Pd3Cu3Au2 (Cmmm)

This crystal was derived from Pd3Cu5 (Cmmm; itself a constructed crystal) by replacing 40% of the Cu by Au in an ordered pattern.

VASP relaxed the cell in r2SCAN, with PBE PAW potentials (Cu, Pd, Au), a 500 eV cutoff, Gaussian smearing of 0.1 eV. That geometry also served for the hybrid HSE06 (VASP). A copy was also relaxed with PBEsol (VASP) and the machine-learned potential PET-OMAD-S.

Computing times, on virtual CPUs of a shared Intel Xeon server
Method | k-points | One run
r2SCAN (VASP) | 7×7×9 | 3.8 min on 4 CPUs
PBEsol (VASP) | 7×7×9 | 3.2 min on 1 CPU
OFR2 (VASP) | 7×7×9 | 3 min on 2 CPUs
HSE06 (VASP) | 6×6×8 | 29 min on 16 CPUs
PET-OMAD-S | n/a | under 1 s on 1 CPU
One run is the wall time to compute the 8-atom cell from scratch, at fixed geometry with those k-points, plus any analysis of its bands, orbitals and charges, which differs between methods. HSE06 (VASP) takes its exact exchange from every second k-point along each axis.

HSE06 tends to make a metal's bands too wide and its moments too large, so a GGA is often nearer to measurement. The density of states is a broadened average over interpolated bands, and can be 20% or more from the value at the Fermi level itself.

The crystal is orthorhombic (Cmmm). Its primitive cell in fractional coordinates:
a, b, c = 5.411, 5.411, 3.94 Å; α, β, γ = 90°, 90°, 87.11°
Cu 0.5 0.5 0
Cu 0.2405 0.2405 0.5
Cu 0.7595 0.7595 0.5
Au 0 0.5 0
Au 0.5 0 0
Pd 0 0 0
Pd 0.7312 0.2688 0.5
Pd 0.2688 0.7312 0.5

Property | r2SCAN | HSE06 | PBEsol | PET-OMAD-S
Formation energy (eV/atom) | −0.120 | n/a | −0.107 | −0.103
Volume per atom (Å³) | 14.40 | n/a | 14.04 | 13.99
Bulk modulus (GPa) | n/a | n/a | n/a | 169
Density of states within 0.4 eV of E_F (states/eV per atom) | 0.48 | 0.27 | 0.55 | n/a

It has no band gap in r2SCAN, and the states at the Fermi level are mainly Pd d and Cu d. It has none in HSE06 either.

At 0 K, PET-OMAD-S finds no imaginary vibration in a supercell of 64 atoms.